Relaxed structures from a DFT study of Mo substituting for Si at the metastable form of the coincidence interface of tetragonal MoSi2(110) with O-terminated α-quartz SiO2(0001)

They can include metastable forms and reference structures, such as a clean host or a free molecule. Learned potentials proposed many of the starting structures, and made any amorphous part.

A slab (Mo48O84Si128, net moment 3.6 μB), relaxed in r2SCAN with the first 48 atoms held:
260
Lattice="13.5521 0 0 6.7438 11.755 0 0 0 35.91" pbc="T T F"
Si 11.629 4.915 14.984
Si 16.412 6.561 15.229
Si 6.897 3.696 15.343
Si 12.889 10.057 15.307
Si 10.749 0.169 15.443
Si 2.037 1.526 15.464
O 11.441 3.391 15.498
Si 7.869 8.209 15.552
O 16.243 5.187 16.089
O 13.506 8.804 16.125
O 2.252 0.127 16.235
O 16.265 7.817 16.206
O 7.321 2.45 16.288
O 6.627 4.956 16.338
O 11.479 5.898 16.261
O 17.121 10.687 16.451
O 12.354 11.065 16.483
O 11.217 1.247 16.599
O 8.364 7.029 16.608
O 7.086 9.258 16.568
O 1.825 2.641 16.655
Si 11.406 2.902 17.094
Si 16.162 5.183 17.779
Si 13.852 8.949 17.808
Si 11.579 5.293 17.901
Si 15.999 10.393 17.863
Si 7.041 2.45 17.971
Si 7.023 5.032 18.02
Si 9.335 6.453 18.048
Si 6.999 10.368 17.986
Si 11.564 10.442 18.001
Si 2.583 2.683 18.193
Mo 13.804 3.891 18.23
Mo 16.165 7.792 18.203
Mo 9.335 11.605 18.162
Mo 18.325 11.553 18.248
Mo 4.813 3.811 18.348
Mo 9.316 3.824 18.268
Si 13.864 6.447 18.31
Mo 7.016 7.773 18.266
Mo 11.55 7.816 18.341
Mo 13.792 11.643 18.301
Si 9.194 1.23 18.445
Si 4.851 1.255 18.372
Si 4.839 6.353 18.38
Si 9.421 9.106 18.389
Si 18.327 9.046 18.489
Si 13.203 1.589 18.633
O 3.877 2.506 6.499
O 10.236 9.239 6.722
O 4.843 1.271 6.782
O 8.737 5.087 6.785
O 5.329 7.556 6.795
O 12.905 1.069 6.861
O 15.031 11.206 6.994
O 15.058 5.229 7.105
O 7.733 10.999 7.829
Si 4.48 2.305 7.988
O 8.231 6.042 7.985
O 17.54 9.391 7.968
Si 13.518 0.512 8.24
Si 9.958 9.833 8.201
O 15.642 4.261 8.254
Si 9.051 4.679 8.318
Si 5.043 8.123 8.28
O 9.096 11.273 8.268
O 16.184 9.05 8.382
Si 15.352 10.523 8.403
O 5.631 3.259 8.569
Si 14.588 5.442 8.642
O 10.536 4.717 8.893
O 6.374 8.699 8.985
O 9.102 8.717 9.006
O 11.323 10.265 8.962
O 12.276 0.006 9.148
O 14.4 1.548 9.118
O 8.245 3.498 9.055
O 13.1 5.117 9.101
O 3.599 1.773 9.209
O 14.001 10.1 9.202
O 4.311 7.108 9.307
O 16.295 11.525 9.266
O 15.154 6.666 9.516
Si 6.758 3.429 9.706
Si 7.729 8.613 9.849
Si 11.731 4.972 9.939
Si 2.19 1.685 9.991
Si 12.582 10.152 9.962
Si 17.695 11.651 10.051
Si 16.59 6.887 10.26
O 6.503 4.803 10.516
O 7.719 7.2 10.635
O 6.717 2.165 10.701
O 2.067 3.097 10.773
O 11.418 6.327 10.764
O 12.418 8.803 10.837
O 10.793 1.25 10.923
O 11.863 3.713 10.943
O 7.77 9.83 10.926
O 3.319 5.496 11.049
O 17.888 10.366 11.034
O 12.561 11.428 10.966
O 2.283 0.475 11.072
O 16.437 8.122 11.303
Si 7.165 5.937 11.453
Si 6.373 0.977 11.725
Si 11.921 7.545 11.7
Si 11.227 2.506 11.811
Si 2.562 4.261 11.755
Si 8.366 10.992 11.862
Si 17.179 9.345 12.06
O 8.471 5.301 12.176
O 14.733 4.815 12.39
O 7.761 0.606 12.496
O 6.013 6.393 12.492
O 9.906 3.073 12.572
O 13.176 7.022 12.58
O 10.683 8.015 12.655
O 7.104 11.534 12.725
O 5.235 1.492 12.768
O 3.618 3.659 12.815
O 9.53 10.408 12.839
O 12.351 1.988 12.864
O 16.077 10.187 12.912
O 18.321 8.713 13.036
Si 9.235 4.38 13.247
Si 14.056 5.914 13.349
Si 5.428 7.359 13.64
Si 15.215 11.386 13.56
Si 13.136 0.826 13.658
Si 4.444 2.579 13.665
Si 10.252 9.216 13.651
O 10.439 5.234 13.931
O 15.244 6.667 14.123
O 13.087 5.095 14.349
O 8.139 3.956 14.356
O 11.607 9.698 14.395
O 9.472 0.506 14.525
O 4.319 6.571 14.508
O 14.037 10.763 14.46
O 18.807 11.709 14.536
O 14.227 1.552 14.611
O 3.371 1.828 14.618
O 5.531 3.379 14.558
O 6.721 7.722 14.56
O 9.173 8.721 14.779
Mo 1.44 1.855 20.422
Si 8.219 3.175 20.434
Si 5.949 4.452 20.449
Si 10.448 4.472 20.384
Si 14.951 4.502 20.419
Si 14.994 7.119 20.446
Si 12.706 8.431 20.439
Si 8.195 11.012 20.421
Si 12.713 10.994 20.432
Si 17.191 11.008 20.419
Si 3.675 0.537 20.476
Si 8.175 0.527 20.536
Mo 10.477 1.845 20.518
Mo 5.934 1.859 20.547
Si 3.691 3.199 20.486
Si 12.689 3.278 20.451
Mo 3.678 5.804 20.532
Mo 8.2 5.8 20.467
Mo 12.715 5.815 20.493
Si 5.955 7.09 20.499
Si 10.466 7.106 20.464
Si 8.159 8.386 20.459
Si 17.175 8.395 20.547
Mo 5.942 9.704 20.543
Mo 14.968 9.706 20.541
Si 12.711 0.451 20.599
Mo 10.431 9.722 20.554
Si 4.827 1.219 22.739
Si 9.355 1.228 22.718
Si 13.861 1.229 22.742
Si 2.534 2.518 22.708
Mo 4.81 3.822 22.733
Mo 9.337 3.819 22.749
Mo 13.841 3.821 22.724
Si 7.09 5.135 22.703
Si 11.587 5.146 22.73
Si 16.091 5.14 22.738
Si 4.791 6.434 22.723
Si 9.311 6.427 22.692
Si 13.82 6.451 22.721
Mo 11.58 7.754 22.744
Si 9.322 9.059 22.73
Si 13.845 9.065 22.728
Si 18.363 9.057 22.745
Si 16.077 10.353 22.745
Si 7.076 2.52 22.77
Si 11.581 2.525 22.767
Mo 7.061 7.743 22.761
Mo 16.092 7.743 22.769
Si 7.061 10.345 22.77
Si 11.578 10.361 22.763
Mo 9.292 11.683 22.756
Mo 13.825 11.675 22.783
Mo 18.342 11.668 22.778
Si 5.916 4.473 24.924
Si 10.459 7.114 24.935
Si 3.683 0.546 25.006
Si 12.703 0.541 25.038
Si 8.202 0.594 25.035
Mo 1.423 1.87 24.988
Mo 5.935 1.885 25.03
Si 3.654 3.181 24.965
Si 10.452 4.481 25.017
Si 14.956 4.498 25.018
Mo 3.664 5.789 24.964
Mo 8.209 5.788 24.979
Mo 12.698 5.805 24.997
Si 5.941 7.084 25.011
Si 14.972 7.133 25.022
Si 8.186 8.372 25.025
Si 17.233 8.414 24.991
Mo 5.937 9.693 25.002
Mo 10.431 9.704 24.988
Mo 14.969 9.714 25.004
Si 8.184 11.004 25.041
Si 12.709 10.997 25.038
Si 17.214 11.01 25.044
Mo 10.478 1.887 25.06
Si 8.177 3.171 25.073
Si 12.719 3.201 25.057
Si 12.735 8.429 25.063
Mo 4.784 3.822 27.126
Si 6.96 5.04 27.103
Si 13.793 1.377 27.161
Si 2.585 2.376 27.198
Mo 9.257 3.861 27.245
Mo 13.871 3.883 27.212
Si 4.78 6.436 27.242
Si 9.398 6.449 27.193
Mo 7.085 7.6 27.224
Mo 11.583 7.771 27.193
Mo 16.137 7.797 27.189
Mo 9.25 11.62 27.215
Mo 13.821 11.684 27.199
Mo 18.348 11.687 27.248
Si 4.833 1.147 27.27
Si 16.14 5.302 27.269
Si 13.91 6.455 27.285
Si 9.367 9.027 27.28
Si 18.394 9 27.265
Si 7.064 10.106 27.259
Si 11.517 10.354 27.3
Si 16.058 10.396 27.254
Mo 11.503 2.568 27.44
Si 11.642 5.176 27.368
Si 9.286 1.234 27.483
Mo 13.808 9.108 27.672
Mo 6.958 2.581 27.945
Si 7.077 11.688 28.943
Si 2.732 3.791 29.034
Si 8.072 5.811 29.022
Si 12.752 7.198 29.332
Si 4.957 2.763 29.393
Si 14.985 7.732 29.408

A slab (Mo47O84Si129, net moment 3.6 μB), relaxed in r2SCAN with the first 48 atoms held:
260
Lattice="13.5521 0 0 6.7438 11.755 0 0 0 35.91" pbc="T T F"
Si 11.629 4.915 14.984
Si 16.412 6.561 15.229
Si 6.897 3.696 15.343
Si 12.889 10.057 15.307
Si 10.749 0.169 15.443
Si 2.037 1.526 15.464
O 11.441 3.391 15.498
Si 7.869 8.209 15.552
O 16.243 5.187 16.089
O 13.506 8.804 16.125
O 2.252 0.127 16.235
O 16.265 7.817 16.206
O 7.321 2.45 16.288
O 6.627 4.956 16.338
O 11.479 5.898 16.261
O 17.121 10.687 16.451
O 12.354 11.065 16.483
O 11.217 1.247 16.599
O 8.364 7.029 16.608
O 7.086 9.258 16.568
O 1.825 2.641 16.655
Si 11.406 2.902 17.094
Si 16.162 5.183 17.779
Si 13.852 8.949 17.808
Si 11.579 5.293 17.901
Si 15.999 10.393 17.863
Si 7.041 2.45 17.971
Si 7.023 5.032 18.02
Si 9.335 6.453 18.048
Si 6.999 10.368 17.986
Si 11.564 10.442 18.001
Si 2.583 2.683 18.193
Mo 13.804 3.891 18.23
Mo 16.165 7.792 18.203
Mo 9.335 11.605 18.162
Mo 18.325 11.553 18.248
Mo 4.813 3.811 18.348
Mo 9.316 3.824 18.268
Si 13.864 6.447 18.31
Mo 7.016 7.773 18.266
Mo 11.55 7.816 18.341
Mo 13.792 11.643 18.301
Si 9.194 1.23 18.445
Si 4.851 1.255 18.372
Si 4.839 6.353 18.38
Si 9.421 9.106 18.389
Si 18.327 9.046 18.489
Si 13.203 1.589 18.633
O 3.88 2.501 6.5
O 10.236 9.239 6.722
O 4.843 1.265 6.785
O 8.735 5.081 6.782
O 5.325 7.554 6.795
O 12.907 1.068 6.861
O 15.03 11.206 6.993
O 15.058 5.226 7.104
O 7.735 10.998 7.83
Si 4.483 2.303 7.989
O 8.23 6.041 7.979
O 17.542 9.392 7.97
Si 13.52 0.512 8.241
Si 9.96 9.833 8.201
O 15.644 4.261 8.254
Si 9.052 4.68 8.316
Si 5.043 8.123 8.28
O 9.097 11.273 8.269
O 16.186 9.051 8.382
Si 15.353 10.524 8.403
O 5.636 3.256 8.567
Si 14.59 5.44 8.642
O 10.538 4.724 8.887
O 6.377 8.696 8.982
O 9.105 8.716 9.006
O 11.324 10.267 8.961
O 12.277 0.008 9.149
O 14.402 1.549 9.117
O 8.25 3.5 9.058
O 13.103 5.115 9.103
O 3.601 1.775 9.211
O 14.002 10.1 9.202
O 4.312 7.111 9.309
O 16.296 11.527 9.264
O 15.155 6.666 9.514
Si 6.761 3.431 9.706
Si 7.73 8.614 9.849
Si 11.732 4.973 9.937
Si 2.191 1.686 9.992
Si 12.584 10.153 9.962
Si 17.695 11.649 10.051
Si 16.59 6.887 10.26
O 6.504 4.808 10.511
O 7.721 7.204 10.639
O 6.72 2.17 10.705
O 2.066 3.097 10.774
O 11.421 6.326 10.764
O 12.418 8.804 10.838
O 10.793 1.244 10.929
O 11.857 3.71 10.939
O 7.769 9.833 10.923
O 3.319 5.495 11.048
O 17.888 10.361 11.029
O 12.563 11.431 10.964
O 2.284 0.476 11.072
O 16.435 8.12 11.306
Si 7.166 5.937 11.452
Si 6.374 0.979 11.726
Si 11.922 7.545 11.7
Si 11.226 2.504 11.812
Si 2.563 4.262 11.755
Si 8.366 10.993 11.861
Si 17.179 9.344 12.059
O 8.472 5.298 12.172
O 14.733 4.816 12.39
O 7.761 0.606 12.497
O 6.014 6.39 12.493
O 9.907 3.071 12.575
O 13.178 7.024 12.579
O 10.684 8.015 12.656
O 7.105 11.534 12.725
O 5.235 1.492 12.768
O 3.618 3.66 12.814
O 9.529 10.406 12.838
O 12.354 1.991 12.863
O 16.08 10.188 12.911
O 18.322 8.711 13.034
Si 9.235 4.38 13.247
Si 14.056 5.915 13.348
Si 5.429 7.358 13.639
Si 15.216 11.386 13.56
Si 13.136 0.827 13.657
Si 4.444 2.579 13.665
Si 10.252 9.216 13.651
O 10.439 5.234 13.931
O 15.244 6.667 14.124
O 13.086 5.096 14.347
O 8.137 3.957 14.355
O 11.606 9.699 14.395
O 9.471 0.506 14.527
O 4.319 6.571 14.508
O 14.038 10.761 14.459
O 18.806 11.71 14.535
O 14.226 1.552 14.612
O 3.37 1.827 14.617
O 5.53 3.378 14.56
O 6.721 7.722 14.56
O 9.173 8.721 14.779
Mo 1.442 1.855 20.422
Si 8.219 3.177 20.433
Si 12.688 3.279 20.448
Si 10.448 4.475 20.382
Si 14.953 4.502 20.418
Si 14.995 7.119 20.445
Si 12.706 8.431 20.437
Si 8.195 11.01 20.423
Si 12.712 10.993 20.429
Si 17.192 11.007 20.416
Si 3.674 0.536 20.473
Si 8.176 0.525 20.532
Mo 10.478 1.846 20.517
Mo 5.933 1.86 20.543
Si 3.693 3.2 20.489
Si 5.948 4.453 20.453
Mo 3.68 5.805 20.535
Mo 8.199 5.801 20.474
Mo 12.715 5.816 20.493
Si 5.956 7.089 20.502
Si 10.464 7.106 20.468
Si 8.159 8.385 20.464
Si 17.177 8.394 20.548
Mo 5.943 9.703 20.545
Mo 14.969 9.703 20.538
Si 12.71 0.448 20.595
Mo 10.43 9.721 20.555
Si 4.826 1.214 22.725
Si 9.36 1.226 22.71
Si 13.858 1.229 22.727
Si 2.538 2.519 22.709
Mo 4.811 3.826 22.743
Mo 9.338 3.823 22.748
Mo 13.843 3.821 22.722
Si 7.082 5.138 22.719
Si 11.585 5.147 22.733
Si 16.099 5.141 22.738
Si 4.795 6.432 22.732
Si 9.302 6.427 22.704
Si 13.822 6.451 22.716
Mo 11.577 7.755 22.748
Si 9.321 9.06 22.736
Si 13.845 9.063 22.725
Si 18.365 9.054 22.747
Si 16.079 10.35 22.74
Si 7.079 2.523 22.752
Si 11.581 2.526 22.764
Mo 7.059 7.743 22.769
Mo 16.096 7.74 22.771
Si 7.061 10.344 22.776
Si 11.577 10.361 22.76
Mo 9.293 11.683 22.759
Mo 13.828 11.67 22.773
Mo 18.343 11.665 22.773
Si 10.454 7.114 24.933
Si 3.68 0.546 25.017
Si 12.701 0.542 25.029
Si 8.219 0.579 25.004
Mo 1.414 1.863 24.969
Mo 5.935 1.876 24.989
Si 3.699 3.183 24.985
Si 8.203 3.184 25.03
Si 5.908 4.46 25
Si 10.445 4.493 25.039
Si 14.952 4.502 24.986
Mo 3.678 5.775 24.981
Mo 8.182 5.783 25.006
Mo 12.702 5.809 24.989
Si 5.945 7.079 25.034
Si 14.972 7.134 25.023
Si 8.182 8.374 25.035
Si 17.235 8.406 24.995
Mo 5.938 9.692 25.011
Mo 10.432 9.715 24.996
Mo 14.974 9.713 25
Si 8.181 11.009 25.047
Si 12.719 10.997 25.032
Si 17.217 11.007 25.042
Mo 10.475 1.884 25.051
Si 12.699 3.199 25.06
Si 12.736 8.427 25.055
Si 2.48 2.48 27.069
Si 4.925 1.148 27.231
Si 13.756 1.377 27.169
Mo 4.712 3.769 27.244
Mo 9.329 3.866 27.226
Mo 13.865 3.896 27.194
Si 6.974 5.003 27.23
Si 16.133 5.281 27.223
Si 9.409 6.464 27.19
Mo 7.087 7.629 27.247
Mo 11.585 7.789 27.194
Mo 16.135 7.779 27.192
Mo 13.849 11.657 27.166
Mo 18.363 11.667 27.23
Si 7.034 2.475 27.282
Si 4.78 6.413 27.268
Si 13.893 6.453 27.293
Si 18.392 9 27.269
Si 9.368 9.056 27.275
Si 7.084 10.137 27.271
Si 11.543 10.369 27.304
Si 16.08 10.381 27.266
Mo 9.279 11.655 27.262
Si 9.335 1.221 27.432
Si 11.627 5.179 27.351
Mo 11.503 2.565 27.493
Mo 13.825 9.091 27.67
Si 3.531 1.728 29.046
Si 2.357 3.799 29.029
Si 8.128 5.891 29.039
Si 6.993 11.697 28.988
Si 12.733 7.235 29.351
Si 14.982 7.688 29.411
